Relaxed structures from a DFT study of these cases:
- tetrakis(dimethylamido)hafnium adsorbed on a full inhibitor layer of butylphosphonic acid (bound by BuPO3H2 + OH* → PC4H10O3* + H2O; 3.3 per nm²) on amorphous HfO2 with 6.7 OH per nm²
- the reaction [C4H10O3P]H* + Hf(NMe2)4 → [C4H10O3P]Hf(NMe2)3* + HNMe2 (Hf(NMe2)4 = tetrakis(dimethylamido)hafnium) at a full inhibitor layer of butylphosphonic acid (bound by BuPO3H2 + OH* → PC4H10O3* + H2O; 3.3 per nm²) on amorphous HfO2 with 6.7 OH per nm²
- the reaction Hf(NMe2)4 → HfC8H24N4(H)* (in which the surface's O-H bond parts, with what it took from the surface in brackets; Hf(NMe2)4 = tetrakis(dimethylamido)hafnium) at a full inhibitor layer of butylphosphonic acid (bound by BuPO3H2 + OH* → PC4H10O3* + H2O; 3.3 per nm²) on amorphous HfO2 with 6.7 OH per nm²
- the reaction O-H* + Hf(NMe2)4 → O-Hf(NMe2)3* + HNMe2 (Hf(NMe2)4 = tetrakis(dimethylamido)hafnium) at a full inhibitor layer of butylphosphonic acid (bound by BuPO3H2 + OH* → PC4H10O3* + H2O; 3.3 per nm²) on amorphous HfO2 with 6.7 OH per nm²
- tetrakis(dimethylamido)hafnium adsorbed on a full inhibitor layer of butylphosphonic acid (bound by BuPO3H2 + OH* → PC4H10O3* + H2O; 3.3 per nm²), less one molecule per cell, on amorphous HfO2 with 6.7 OH per nm²
- the reaction Hf(NMe2)4 → HfC8H24N4(H)* (in which the surface's O-H bond parts, with what it took from the surface in brackets; Hf(NMe2)4 = tetrakis(dimethylamido)hafnium) at a full inhibitor layer of butylphosphonic acid (bound by BuPO3H2 + OH* → PC4H10O3* + H2O; 3.3 per nm²), less one molecule per cell, on amorphous HfO2 with 6.7 OH per nm²
- the reaction O-H* + Hf(NMe2)4 → O-Hf(NMe2)3* + HNMe2 (Hf(NMe2)4 = tetrakis(dimethylamido)hafnium) at a full inhibitor layer of butylphosphonic acid (bound by BuPO3H2 + OH* → PC4H10O3* + H2O; 3.3 per nm²), less one molecule per cell, on amorphous HfO2 with 6.7 OH per nm²
- the reaction [C4H9O3P]H* + Hf(NMe2)4 → [C4H9O3P]Hf(NMe2)3* + HNMe2 (Hf(NMe2)4 = tetrakis(dimethylamido)hafnium) at a full inhibitor layer of butylphosphonic acid (bound by BuPO3H2 + OH* → PC4H10O3* + H2O; 3.3 per nm²), less one molecule per cell, on amorphous HfO2 with 6.7 OH per nm²

They can include metastable forms and reference structures, such as a clean host or a free molecule. Learned potentials proposed many of the starting structures, and made any amorphous part.

A slab (C20H65Hf29N4O69P3), relaxed in r2SCAN+rVV10 with the first 49 atoms held:
190
Lattice="11.0452 0 0 -0.3012 10.8186 0 0 0 32.5" pbc="T T F"
H 3.936 6.808 6
O 4.147 7.473 6.655
H 0.503 1.544 7.021
H 2.618 3.776 7.005
O 1.034 0.885 7.479
O 1.971 3.436 7.627
H 6.892 8.544 7.691
O 1.544 9.102 7.869
O 9.528 8.735 8.066
Hf 3.057 7.979 8.209
H 4.377 10.627 8.22
O 2.018 6.307 8.3
O 4.565 9.685 8.312
O 6.901 8.257 8.61
Hf -0.088 9.996 8.559
O 10.165 4.413 8.75
Hf 2.333 1.742 8.914
O 4.261 1.958 8.916
Hf 1.026 4.792 8.981
H 6.879 6.044 8.958
O 9.872 0.572 9.287
O 6.962 5.309 9.578
O 7.571 2.533 9.751
Hf 8.725 8.243 9.782
O 1.72 0.124 9.932
Hf 5.617 9.168 10.042
O 1.548 3.061 10.13
Hf 8.717 4.309 10.109
O 3.958 7.954 10.117
Hf 5.618 2.347 10.356
O 9.403 6.454 10.389
O 10.53 9.066 10.431
O 5.564 0.263 10.567
Hf 8.797 1.012 10.78
O 7.66 9.826 10.836
O 0.983 5.385 10.872
O 5.046 4.194 10.951
O 6.887 7.56 10.973
O 9.74 2.813 11.216
Hf 6.206 5.764 11.69
O 1.466 8.172 11.661
Hf 0.733 10.249 11.7
Hf -0.152 6.857 11.828
Hf 0.517 3.438 11.92
O 7.726 4.499 11.956
O 4.279 2.079 12.061
O 6.846 1.814 12.203
Hf 3.387 7.977 12.179
O 5.192 9.052 12.168
O 9.941 0.154 12.265
O 0.978 1.45 12.298
O 4.21 6.1 12.367
O 2.817 10.147 12.573
Hf 5.156 0.304 12.67
O 10.355 5.028 12.659
Hf 7.396 8.694 12.737
Hf 4.016 4.011 12.757
O 9.404 8.089 12.769
O 2.134 3.752 13.163
O 6.774 6.863 13.408
O 6.697 10.453 13.494
Hf 7.456 3.092 13.641
O 0.442 9.874 13.689
O 0.384 6.88 13.934
Hf 10.821 1.053 13.952
O 5.629 4.08 13.953
O 8.879 1.752 14.226
O 0.001 3.111 14.2
O 3.102 8.039 14.237
O 8.21 4.831 14.536
O 4.416 0.24 14.565
Hf 10.218 5.071 14.699
Hf 10.174 8.553 14.728
Hf 2.253 10.088 14.721
O 7.947 8.748 14.842
O 1.641 1.113 14.999
O 3.263 5.089 14.989
H 4.752 6.988 14.95
Hf 7.939 0.146 15.133
O 6.583 1.808 15.131
Hf 1.874 3.307 15.237
Hf 7.436 6.641 15.332
Hf 1.927 6.811 15.379
O 9.669 10.53 15.4
O 5.315 6.574 15.621
O 3.789 2.717 15.688
O 9.479 6.821 15.65
O 0.906 5.078 15.774
O 0.963 8.625 15.791
Hf 4.955 4.48 16.015
Hf 5.011 1.179 16.302
O 9.66 3.92 16.55
O 6.871 5.138 16.71
O 3.22 10.202 16.709
O 6.321 10.573 16.697
H 10.137 0.833 16.782
H 7.508 4.428 16.869
H 6.327 9.655 17.026
O 0.854 2.761 17.064
O 5.765 2.89 17.319
O 2.527 6.968 17.34
O 6.963 7.806 17.321
O 9.713 1.512 17.36
P 10.427 2.944 17.412
H 9.033 9.347 17.594
H 6.118 7.427 17.665
O 3.973 4.927 17.769
H 9.633 6.968 18.066
H 7.542 7.872 18.14
H 5.363 2.967 18.192
H 0.937 9.923 18.232
P 3.197 10.48 18.241
O 4.289 0.973 18.328
P 3.483 6.273 18.31
H 1.469 0.835 18.49
O 4.674 7.19 18.616
C 8.938 9.556 18.67
H 8.513 4.673 18.827
H 4.253 8.381 18.804
H 8.12 10.269 18.786
C 1.51 10.662 18.804
H 9.865 10.054 18.977
C 10.227 3.418 19.13
C 9.732 7.34 19.094
O 3.86 9.394 19.084
H 8.1 3.013 19.171
H 10.741 7.774 19.175
H 10.906 4.259 19.306
N 8.691 8.324 19.424
C 8.788 3.819 19.453
H 1.582 5.587 19.54
H 10.568 2.587 19.759
C 2.586 5.917 19.823
H 9.678 6.484 19.769
H 3.316 3.917 20.138
C 1.361 10.43 20.309
H 2.473 6.863 20.366
H 8.232 1.249 20.479
H 6.876 5.471 20.489
H 1.678 9.406 20.528
H 0.301 10.498 20.582
C 3.294 4.868 20.681
H 6.746 10.776 20.676
H 3.506 0.601 20.827
H 4.338 5.162 20.821
H 5.139 7.279 20.78
C 8.574 4.191 20.914
H 6.438 3.834 20.963
H 2.076 1.582 21.083
C 2.472 0.564 21.186
C 7.795 0.558 21.213
C 7.143 4.648 21.161
H 9.272 4.989 21.196
H -0.018 8.237 21.458
Hf 8.172 8.574 21.456
H 8.814 3.337 21.557
H 4.282 8.495 21.728
C 5.052 7.709 21.774
N 8.499 10.533 21.836
H 1.655 4.222 21.922
H 7.246 1.154 21.958
C 2.651 4.666 22.047
H 0.191 6.573 22.022
H 10.307 1.175 22.13
H 6.987 4.988 22.187
N 6.32 8.231 22.217
C -0.202 7.562 22.301
H 3.747 2.843 22.455
H 2.494 5.64 22.525
H 4.686 6.93 22.462
C 2.464 0.135 22.648
N 9.431 7.511 22.623
C 9.694 0.449 22.691
H 2.533 9.93 22.746
C 3.513 3.79 22.946
H 1.457 0.164 23.067
H 0.395 7.932 23.147
H 4.462 4.286 23.166
H 10.071 10.583 23.201
H 3.097 0.776 23.262
H 9.145 1.02 23.458
H 9.492 5.627 23.578
C 6.208 8.797 23.554
H 5.48 9.622 23.587
C 9.163 6.662 23.762
H 3.022 3.567 23.895
H 7.167 9.194 23.904
H 8.094 6.64 23.977
H 5.882 8.037 24.28
H 9.69 7.015 24.661

A slab (C20H65Hf29N4O69P3), relaxed in r2SCAN+rVV10 with the first 49 atoms held:
190
Lattice="11.0452 0 0 -0.3012 10.8186 0 0 0 32.5" pbc="T T F"
H 3.936 6.808 6
O 4.147 7.473 6.655
H 0.503 1.544 7.021
H 2.618 3.776 7.005
O 1.034 0.885 7.479
O 1.971 3.436 7.627
H 6.892 8.544 7.691
O 1.544 9.102 7.869
O 9.528 8.735 8.066
Hf 3.057 7.979 8.209
H 4.377 10.627 8.22
O 2.018 6.307 8.3
O 4.565 9.685 8.312
O 6.901 8.257 8.61
Hf -0.088 9.996 8.559
O 10.165 4.413 8.75
Hf 2.333 1.742 8.914
O 4.261 1.958 8.916
Hf 1.026 4.792 8.981
H 6.879 6.044 8.958
O 9.872 0.572 9.287
O 6.962 5.309 9.578
O 7.571 2.533 9.751
Hf 8.725 8.243 9.782
O 1.72 0.124 9.932
Hf 5.617 9.168 10.042
O 1.548 3.061 10.13
Hf 8.717 4.309 10.109
O 3.958 7.954 10.117
Hf 5.618 2.347 10.356
O 9.403 6.454 10.389
O 10.53 9.066 10.431
O 5.564 0.263 10.567
Hf 8.797 1.012 10.78
O 7.66 9.826 10.836
O 0.983 5.385 10.872
O 5.046 4.194 10.951
O 6.887 7.56 10.973
O 9.74 2.813 11.216
Hf 6.206 5.764 11.69
O 1.466 8.172 11.661
Hf 0.733 10.249 11.7
Hf -0.152 6.857 11.828
Hf 0.517 3.438 11.92
O 7.726 4.499 11.956
O 4.279 2.079 12.061
O 6.846 1.814 12.203
Hf 3.387 7.977 12.179
O 5.192 9.052 12.168
O 9.937 0.155 12.268
O 0.976 1.45 12.295
O 4.21 6.097 12.372
O 10.35 5.029 12.646
O 2.816 10.149 12.575
Hf 5.15 0.299 12.675
Hf 7.396 8.691 12.734
Hf 4.021 4.01 12.757
O 9.404 8.089 12.766
O 2.14 3.761 13.168
O 6.766 6.864 13.405
O 6.698 10.451 13.48
Hf 7.448 3.088 13.643
O 0.438 9.876 13.691
O 0.384 6.879 13.929
Hf 10.817 1.058 13.951
O 5.616 4.065 13.974
O 8.877 1.757 14.233
O -0.001 3.117 14.184
O 3.097 8.037 14.243
O 8.207 4.836 14.516
O 4.42 0.204 14.585
Hf 10.216 5.073 14.681
Hf 10.174 8.553 14.725
Hf 2.237 10.089 14.734
O 7.95 8.748 14.835
O 1.635 1.124 14.985
O 3.259 5.082 15.033
H 4.761 6.998 14.974
Hf 7.942 0.134 15.12
O 6.572 1.782 15.111
Hf 1.869 3.311 15.239
Hf 7.44 6.63 15.326
Hf 1.928 6.809 15.398
O 9.669 10.536 15.408
O 5.329 6.578 15.638
O 9.479 6.818 15.638
O 3.769 2.707 15.756
O 0.89 5.081 15.772
O 0.961 8.62 15.794
Hf 4.952 4.484 16.052
Hf 5.026 1.167 16.308
O 9.616 3.906 16.513
O 6.893 5.121 16.695
O 6.346 10.558 16.693
H 10.109 0.861 16.819
H 7.543 4.414 16.821
O 3.092 10.321 16.754
O 0.819 2.777 17.038
H 6.388 9.661 17.066
O 5.789 2.88 17.292
O 2.558 6.923 17.345
O 9.707 1.53 17.423
P 10.397 2.974 17.408
O 7.096 7.776 17.353
H 6.233 7.473 17.747
H 9.032 9.532 17.724
H 10.114 7.218 17.803
O 4.11 5.001 17.861
H 1.355 0.867 18.102
H 7.75 7.75 18.097
H 5.457 2.95 18.194
P 3.597 6.373 18.328
P 3.127 10.593 18.285
O 4.494 0.871 18.377
O 4.74 7.372 18.527
H 8.49 4.743 18.782
H 4.108 8.551 18.803
C 9.098 9.575 18.821
C 1.877 0.377 18.925
H 7.723 2.361 18.885
C 10.253 7.462 18.863
H 0.163 8.001 18.947
C 10.274 3.567 19.096
H -0.043 4.385 19.13
O 3.456 9.351 19.117
H 9.99 10.166 19.058
H 8.22 10.135 19.164
H 0.998 10.323 19.238
H 10.345 6.514 19.4
N 9.134 8.236 19.404
C 8.892 4.057 19.534
H 6.181 4.254 19.626
H 2.592 2.248 19.721
H 10.641 2.786 19.766
C 7.891 2.938 19.798
H 1.974 5.429 19.794
C 2.795 6.143 19.918
H 6.107 9.032 19.957
C 2.076 1.355 20.089
H 2.355 7.112 20.177
C 6.567 3.491 20.309
H 1.089 1.682 20.427
H 5.813 2.704 20.411
H 9.006 4.653 20.446
H 8.314 2.243 20.534
H 4.125 4.676 20.767
H 3.844 0.509 20.982
C 3.774 5.687 20.999
H 4.661 6.33 20.977
C 5.855 9.23 21
H 5.749 10.32 21.125
H 4.867 8.786 21.179
H 9.174 0.213 21.346
C 2.827 0.777 21.282
H 6.683 3.971 21.285
Hf 8.751 8.128 21.444
H 0.19 6.676 21.622
H 2.045 10.661 21.591
H 10.813 0.659 21.834
H 10.769 4.973 21.752
N 6.856 8.679 21.884
C 9.917 0.098 22.142
H 3.364 2.688 22.14
C 10.652 5.964 22.22
N 9.265 6.369 22.311
C 2.876 1.758 22.444
C 3.179 5.706 22.401
N 9.913 9.519 22.382
H 2.333 5.011 22.45
H 2.771 6.704 22.605
H 1.87 2.012 22.791
H 8.513 4.453 22.791
H 9.515 0.592 23.04
C 8.498 5.489 23.165
H 7.455 5.809 23.209
H 0.081 5.914 23.211
H 0.77 9.861 23.247
H 3.43 1.353 23.293
H 4.63 4.354 23.283
C 6.53 8.906 23.278
H 5.04 6.06 23.443
C 4.211 5.348 23.461
C -0.185 9.357 23.462
H 6.413 9.978 23.501
H 0.026 8.302 23.639
H 5.59 8.408 23.558
H 7.317 8.516 23.934
H 8.898 5.468 24.19
H 10.479 9.786 24.402
H 3.783 5.355 24.466

A slab (C12H41Hf28O69P3), relaxed in r2SCAN+rVV10 with the first 49 atoms held:
153
Lattice="11.0452 0 0 -0.3012 10.8186 0 0 0 32.5" pbc="T T F"
H 3.936 6.808 6
O 4.147 7.473 6.655
H 0.503 1.544 7.021
H 2.618 3.776 7.005
O 1.034 0.885 7.479
O 1.971 3.436 7.627
H 6.892 8.544 7.691
O 1.544 9.102 7.869
O 9.528 8.735 8.066
Hf 3.057 7.979 8.209
H 4.377 10.627 8.22
O 2.018 6.307 8.3
O 4.565 9.685 8.312
O 6.901 8.257 8.61
Hf -0.088 9.996 8.559
O 10.165 4.413 8.75
Hf 2.333 1.742 8.914
O 4.261 1.958 8.916
Hf 1.026 4.792 8.981
H 6.879 6.044 8.958
O 9.872 0.572 9.287
O 6.962 5.309 9.578
O 7.571 2.533 9.751
Hf 8.725 8.243 9.782
O 1.72 0.124 9.932
Hf 5.617 9.168 10.042
O 1.548 3.061 10.13
Hf 8.717 4.309 10.109
O 3.958 7.954 10.117
Hf 5.618 2.347 10.356
O 9.403 6.454 10.389
O 10.53 9.066 10.431
O 5.564 0.263 10.567
Hf 8.797 1.012 10.78
O 7.66 9.826 10.836
O 0.983 5.385 10.872
O 5.046 4.194 10.951
O 6.887 7.56 10.973
O 9.74 2.813 11.216
Hf 6.206 5.764 11.69
O 1.466 8.172 11.661
Hf 0.733 10.249 11.7
Hf -0.152 6.857 11.828
Hf 0.517 3.438 11.92
O 7.726 4.499 11.956
O 4.279 2.079 12.061
O 6.846 1.814 12.203
Hf 3.387 7.977 12.179
O 5.192 9.052 12.168
O 9.94 0.157 12.267
O 0.98 1.45 12.306
O 4.207 6.097 12.37
O 2.817 10.147 12.574
Hf 5.156 0.305 12.671
O 10.359 5.027 12.655
Hf 7.394 8.699 12.736
Hf 4.021 4.011 12.761
O 9.401 8.088 12.768
O 2.137 3.76 13.172
O 6.765 6.865 13.397
O 6.692 10.456 13.5
Hf 7.449 3.087 13.646
O 0.438 9.875 13.69
O 0.38 6.88 13.935
Hf 10.82 1.051 13.958
O 5.626 4.076 13.964
O 8.875 1.747 14.232
O 0.002 3.112 14.202
O 3.1 8.039 14.233
O 8.218 4.837 14.509
O 4.409 0.256 14.566
Hf 10.225 5.078 14.695
Hf 10.171 8.546 14.729
Hf 2.253 10.083 14.712
O 7.941 8.742 14.836
O 1.639 1.11 15.012
O 3.268 5.085 15.024
H 4.763 6.983 14.961
Hf 7.935 0.145 15.14
O 6.575 1.806 15.141
Hf 1.872 3.314 15.245
Hf 7.437 6.622 15.303
Hf 1.941 6.814 15.395
O 9.663 10.522 15.411
O 5.334 6.572 15.627
O 3.78 2.72 15.723
O 9.473 6.82 15.663
O 0.905 5.088 15.782
O 0.962 8.622 15.791
Hf 4.958 4.479 16.053
Hf 4.998 1.17 16.318
O 9.631 3.912 16.525
O 6.902 5.117 16.688
O 3.237 10.161 16.692
O 6.327 10.589 16.723
H 10.127 0.829 16.771
H 7.555 4.415 16.823
O 0.828 2.789 17.06
H 6.335 9.685 17.077
O 5.755 2.87 17.345
O 2.648 7.007 17.299
O 7.02 7.8 17.32
O 9.706 1.506 17.354
P 10.396 2.949 17.404
O 4.116 5.029 17.839
H 6.169 7.497 17.767
H 1.329 0.831 17.923
H 7.716 7.702 17.978
H 0.817 9.899 18.014
H 5.369 2.956 18.224
P 3.035 10.515 18.196
O 4.18 0.969 18.32
P 3.615 6.399 18.324
C 1.299 10.758 18.496
O 4.768 7.359 18.621
H 8.319 4.49 18.844
H 4.126 8.613 18.894
H 8.1 2.782 19.148
C 10.165 3.42 19.115
O 3.509 9.419 19.168
H 10.751 4.331 19.28
C 8.691 3.655 19.445
H 1.806 5.492 19.513
H 10.594 2.635 19.745
C 2.668 6.097 19.815
C 1.18 0.07 19.959
H 0.094 0.219 19.98
H 1.779 2.135 20.134
H 2.285 7.063 20.16
H 3.876 4.459 20.513
H 1.072 9.946 20.481
H 6.618 5.077 20.562
C 1.859 1.208 20.715
H 2.932 1.003 20.798
H 6.354 3.377 20.934
C 8.441 3.961 20.916
C 3.464 5.393 20.91
C 6.969 4.247 21.18
H 9.05 4.822 21.216
H 4.32 6.014 21.194
H 8.778 3.118 21.53
H 1.772 4.461 21.849
H 0.198 1.662 22.036
C 1.257 1.393 22.101
C 2.624 5.086 22.143
H 6.782 4.501 22.225
H 2.199 6.016 22.536
H 1.323 0.468 22.679
H 1.765 2.174 22.665
H 3.864 3.455 22.852
C 3.432 4.387 23.227
H 4.258 5.017 23.564
H 2.819 4.146 24.098

A slab (C12H41Hf28O69P3), relaxed in r2SCAN+rVV10 with the first 49 atoms held:
153
Lattice="11.0452 0 0 -0.3012 10.8186 0 0 0 32.5" pbc="T T F"
H 3.936 6.808 6
O 4.147 7.473 6.655
H 0.503 1.544 7.021
H 2.618 3.776 7.005
O 1.034 0.885 7.479
O 1.971 3.436 7.627
H 6.892 8.544 7.691
O 1.544 9.102 7.869
O 9.528 8.735 8.066
Hf 3.057 7.979 8.209
H 4.377 10.627 8.22
O 2.018 6.307 8.3
O 4.565 9.685 8.312
O 6.901 8.257 8.61
Hf -0.088 9.996 8.559
O 10.165 4.413 8.75
Hf 2.333 1.742 8.914
O 4.261 1.958 8.916
Hf 1.026 4.792 8.981
H 6.879 6.044 8.958
O 9.872 0.572 9.287
O 6.962 5.309 9.578
O 7.571 2.533 9.751
Hf 8.725 8.243 9.782
O 1.72 0.124 9.932
Hf 5.617 9.168 10.042
O 1.548 3.061 10.13
Hf 8.717 4.309 10.109
O 3.958 7.954 10.117
Hf 5.618 2.347 10.356
O 9.403 6.454 10.389
O 10.53 9.066 10.431
O 5.564 0.263 10.567
Hf 8.797 1.012 10.78
O 7.66 9.826 10.836
O 0.983 5.385 10.872
O 5.046 4.194 10.951
O 6.887 7.56 10.973
O 9.74 2.813 11.216
Hf 6.206 5.764 11.69
O 1.466 8.172 11.661
Hf 0.733 10.249 11.7
Hf -0.152 6.857 11.828
Hf 0.517 3.438 11.92
O 7.726 4.499 11.956
O 4.279 2.079 12.061
O 6.846 1.814 12.203
Hf 3.387 7.977 12.179
O 5.192 9.052 12.168
O 9.941 0.157 12.266
O 0.981 1.45 12.3
O 4.21 6.097 12.374
O 2.819 10.147 12.575
Hf 5.162 0.303 12.67
O 10.351 5.026 12.654
Hf 7.397 8.696 12.739
Hf 4.016 4.009 12.756
O 9.402 8.093 12.77
O 2.134 3.758 13.171
O 6.774 6.865 13.399
O 6.693 10.452 13.51
Hf 7.441 3.088 13.65
O 0.44 9.874 13.691
O 0.389 6.877 13.923
Hf 10.825 1.048 13.954
O 5.612 4.067 13.969
O 8.875 1.747 14.232
O -0.003 3.107 14.196
O 3.096 8.03 14.232
O 8.197 4.819 14.534
O 4.433 0.218 14.57
Hf 10.206 5.07 14.693
Hf 10.17 8.549 14.731
Hf 2.255 10.077 14.727
O 7.936 8.75 14.846
H 4.74 6.949 14.915
O 1.644 1.112 14.999
O 3.251 5.071 15.031
Hf 7.938 0.17 15.142
O 6.554 1.789 15.105
Hf 1.856 3.312 15.245
Hf 7.435 6.642 15.323
Hf 1.924 6.808 15.382
O 9.661 10.526 15.405
O 5.308 6.548 15.589
O 9.479 6.814 15.622
O 3.768 2.717 15.74
O 0.887 5.081 15.778
O 0.964 8.616 15.79
Hf 4.957 4.485 16.043
Hf 4.959 1.177 16.309
O 9.617 3.912 16.535
O 6.871 5.17 16.73
O 3.231 10.211 16.687
H 10.124 0.819 16.787
O 6.424 10.613 16.842
H 7.524 4.475 16.901
O 0.805 2.769 17.053
H 6.796 8.74 17.066
O 7.069 7.821 17.249
O 9.669 1.5 17.339
O 5.789 2.868 17.316
O 2.612 6.971 17.31
P 10.377 2.942 17.406
H 6.992 0.021 17.741
H 6.323 7.439 17.757
O 4.084 4.981 17.852
H 1.414 0.855 18.004
H 0.877 9.928 18.088
H 5.414 2.959 18.2
P 3.118 10.478 18.24
O 4.285 0.941 18.324
P 3.523 6.315 18.342
C 1.386 10.775 18.564
O 4.705 7.262 18.695
H 8.385 4.592 18.879
H 4.291 8.265 18.875
H 8.046 2.883 19.055
C 10.149 3.39 19.125
O 3.623 9.374 19.125
H 10.775 4.264 19.326
C 8.681 3.695 19.431
H 1.729 5.368 19.515
H 10.526 2.568 19.741
C 2.562 6.012 19.816
C 1.295 0.074 20.035
H 0.206 0.186 20.09
H 2.139 6.975 20.119
H 1.81 2.161 20.202
H 3.811 4.441 20.6
H 6.62 5.113 20.586
H 1.235 9.958 20.552
H 3.039 1.075 20.805
C 1.956 1.235 20.771
H 6.291 3.395 20.81
C 8.394 3.91 20.911
C 3.365 5.378 20.949
C 6.922 4.224 21.145
H 4.197 6.038 21.215
H 9.018 4.729 21.287
H 8.684 3.016 21.476
H 1.702 4.419 21.913
C 1.406 1.385 22.183
H 0.336 1.612 22.165
H 6.704 4.399 22.2
C 2.514 5.104 22.182
H 2.036 6.035 22.506
H 1.533 0.458 22.748
H 1.906 2.181 22.734
H 3.833 3.598 23.015
C 3.334 4.52 23.324
H 4.109 5.221 23.644
H 2.713 4.291 24.192

A slab (C12H41Hf28O69P3), relaxed in r2SCAN+rVV10 with the first 49 atoms held:
153
Lattice="11.0452 0 0 -0.3012 10.8186 0 0 0 32.5" pbc="T T F"
H 3.936 6.808 6
O 4.147 7.473 6.655
H 0.503 1.544 7.021
H 2.618 3.776 7.005
O 1.034 0.885 7.479
O 1.971 3.436 7.627
H 6.892 8.544 7.691
O 1.544 9.102 7.869
O 9.528 8.735 8.066
Hf 3.057 7.979 8.209
H 4.377 10.627 8.22
O 2.018 6.307 8.3
O 4.565 9.685 8.312
O 6.901 8.257 8.61
Hf -0.088 9.996 8.559
O 10.165 4.413 8.75
Hf 2.333 1.742 8.914
O 4.261 1.958 8.916
Hf 1.026 4.792 8.981
H 6.879 6.044 8.958
O 9.872 0.572 9.287
O 6.962 5.309 9.578
O 7.571 2.533 9.751
Hf 8.725 8.243 9.782
O 1.72 0.124 9.932
Hf 5.617 9.168 10.042
O 1.548 3.061 10.13
Hf 8.717 4.309 10.109
O 3.958 7.954 10.117
Hf 5.618 2.347 10.356
O 9.403 6.454 10.389
O 10.53 9.066 10.431
O 5.564 0.263 10.567
Hf 8.797 1.012 10.78
O 7.66 9.826 10.836
O 0.983 5.385 10.872
O 5.046 4.194 10.951
O 6.887 7.56 10.973
O 9.74 2.813 11.216
Hf 6.206 5.764 11.69
O 1.466 8.172 11.661
Hf 0.733 10.249 11.7
Hf -0.152 6.857 11.828
Hf 0.517 3.438 11.92
O 7.726 4.499 11.956
O 4.279 2.079 12.061
O 6.846 1.814 12.203
Hf 3.387 7.977 12.179
O 5.192 9.052 12.168
O 9.942 0.157 12.265
O 0.981 1.451 12.306
O 4.208 6.097 12.37
O 2.817 10.148 12.572
Hf 5.155 0.304 12.671
O 10.358 5.026 12.656
Hf 7.394 8.699 12.736
Hf 4.021 4.009 12.761
O 9.401 8.089 12.767
O 2.137 3.762 13.173
O 6.766 6.864 13.397
O 6.692 10.456 13.499
Hf 7.448 3.087 13.647
O 0.439 9.876 13.689
O 0.38 6.88 13.932
Hf 10.821 1.052 13.957
O 5.626 4.076 13.965
O 8.876 1.746 14.23
O 0.001 3.112 14.205
O 3.101 8.04 14.233
O 8.219 4.833 14.512
O 4.409 0.256 14.565
Hf 10.225 5.077 14.697
Hf 10.171 8.547 14.727
Hf 2.253 10.084 14.714
O 7.939 8.742 14.836
O 1.637 1.11 15.015
O 3.267 5.086 15.028
H 4.763 6.987 14.965
Hf 7.935 0.145 15.141
O 6.575 1.805 15.141
Hf 1.872 3.316 15.247
Hf 7.437 6.621 15.303
Hf 1.941 6.814 15.394
O 9.663 10.521 15.408
O 5.335 6.574 15.629
O 3.78 2.721 15.725
O 9.472 6.822 15.656
O 0.905 5.09 15.782
O 0.962 8.622 15.789
Hf 4.958 4.479 16.055
Hf 4.998 1.17 16.318
O 9.638 3.922 16.54
O 6.902 5.118 16.691
O 3.236 10.16 16.691
O 6.327 10.589 16.722
H 10.132 0.829 16.753
H 7.556 4.417 16.825
O 0.834 2.794 17.068
H 6.337 9.688 17.082
O 9.71 1.504 17.34
O 5.754 2.871 17.346
O 2.648 7.007 17.296
O 7.022 7.801 17.324
P 10.399 2.947 17.409
O 4.118 5.029 17.842
H 6.171 7.498 17.767
H 1.334 0.832 17.921
H 7.716 7.693 17.985
H 0.815 9.902 18.029
H 5.372 2.956 18.226
P 3.038 10.513 18.197
O 4.185 0.965 18.319
P 3.61 6.398 18.325
C 1.303 10.763 18.501
O 4.761 7.36 18.628
H 8.356 4.516 18.854
H 4.127 8.601 18.895
H 8.074 2.809 19.116
C 10.158 3.375 19.132
O 3.511 9.417 19.167
C 8.687 3.656 19.443
H 10.781 4.248 19.351
H 1.812 5.463 19.506
H 10.54 2.547 19.738
C 2.653 6.097 19.809
C 1.193 0.091 19.965
H 0.107 0.237 19.992
H 1.783 2.16 20.116
H 2.239 7.059 20.128
H 6.595 5.049 20.549
H 1.091 9.973 20.496
H 3.893 4.507 20.563
C 1.876 1.238 20.703
H 2.95 1.039 20.772
H 6.338 3.342 20.904
C 8.421 3.938 20.916
C 3.451 5.439 20.93
C 6.944 4.215 21.164
H 9.023 4.797 21.235
H 4.287 6.088 21.211
H 8.751 3.088 21.522
H 1.771 4.485 21.868
H 0.234 1.703 22.045
C 1.292 1.432 22.095
H 6.742 4.459 22.208
C 2.601 5.139 22.158
H 2.147 6.068 22.522
H 1.811 2.215 22.648
H 1.365 0.51 22.678
H 3.876 3.563 22.924
C 3.41 4.488 23.271
H 4.211 5.151 23.608
H 2.79 4.248 24.136
